Relaxed crystal structures

V2BeP (P21/m), relaxed in r2SCAN:
{"group": "P2_1/m", "cell": {"a": 4.585, "b": 3.305, "c": 6.363, "beta": 110.12}, "sites": [["V", "2e", 0.2044, 0.25, 0.4285], ["V", "2e", 0.2062, 0.25, 0.9257], ["Be", "2e", 0.6553, 0.25, 0.2884], ["P", "2e", 0.6435, 0.25, 0.7851]]}

Hf2FeP (P21/m), relaxed in r2SCAN:
{"group": "P2_1/m", "cell": {"a": 5.158, "b": 3.589, "c": 7.537, "beta": 111.93}, "sites": [["Hf", "2e", 0.2067, 0.25, 0.4406], ["Hf", "2e", 0.2194, 0.25, 0.9143], ["Fe", "2e", 0.6442, 0.25, 0.2791], ["P", "2e", 0.6547, 0.25, 0.7868]]}

Fe2AsP (P21/m), relaxed in PBEsol:
{"group": "P2_1/m", "cell": {"a": 5.218, "b": 3.121, "c": 5.844, "beta": 90.2}, "sites": [["Fe", "2e", -0.0026, 0.25, 0.2161], ["Fe", "2e", 0.5044, 0.25, 0.3128], ["P", "2e", 0.1936, 0.25, 0.5678], ["As", "2e", 0.6983, 0.25, 0.9273]]}

Cr2AsP (Pmmn), relaxed in r2SCAN:
{"group": "Pmmn", "origin": 2, "cell": {"a": 3.632, "b": 5.614, "c": 6.132}, "sites": [["Cr", "4e", 0.25, 0.0009, 0.2303], ["As", "2a", 0.25, 0.25, 0.5825], ["P", "2b", 0.25, 0.75, 0.9068]]}

Cr2AsP (P21/m), no spin, relaxed in r2SCAN:
{"group": "P2_1/m", "cell": {"a": 5.476, "b": 3.157, "c": 6, "beta": 89.66}, "sites": [["Cr", "2e", 0.0004, 0.25, 0.2012], ["Cr", "2e", 0.5149, 0.25, 0.323], ["P", "2e", 0.1859, 0.25, 0.5648], ["As", "2e", 0.6925, 0.25, 0.9253]]}

Co2AsP (P21/m), relaxed in r2SCAN:
{"group": "P2_1/m", "cell": {"a": 5.104, "b": 3.365, "c": 5.741, "beta": 90.1}, "sites": [["Co", "2e", 0.9946, 0.25, 0.2236], ["Co", "2e", 0.5015, 0.25, 0.3124], ["P", "2e", 0.1993, 0.25, 0.5807], ["As", "2e", 0.7019, 0.25, 0.9134]]}

K2CoP (Amm2), relaxed in PBEsol:
{"group": "Amm2", "cell": {"a": 5.435, "b": 9.796, "c": 7.488}, "sites": [["K", "4d", 0, 0.1693, 0], ["K", "4e", 0.5, 0.1714, 0.2902], ["Co", "4c", 0.2862, 0, 0.6435], ["P", "2a", 0, 0, 0.4363], ["P", "2b", 0.5, 0, 0.8916]]}

K2NiP (Cmcm), relaxed in r2SCAN:
{"group": "Cmcm", "cell": {"a": 9.812, "b": 7.35, "c": 5.651}, "sites": [["K", "8g", 0.1681, 0.6473, 0.25], ["Ni", "4a", 0, 0, 0], ["P", "4c", 0, 0.2264, 0.25]]}

K2NiP (P-6m2), relaxed in r2SCAN:
{"group": "P-6m2", "cell": {"a": 5.612, "c": 4.144}, "sites": [["K", "1a", 0, 0, 0], ["K", "1d", "1/3", "2/3", 0.5], ["Ni", "1e", "2/3", "1/3", 0], ["P", "1f", "2/3", "1/3", 0.5]]}
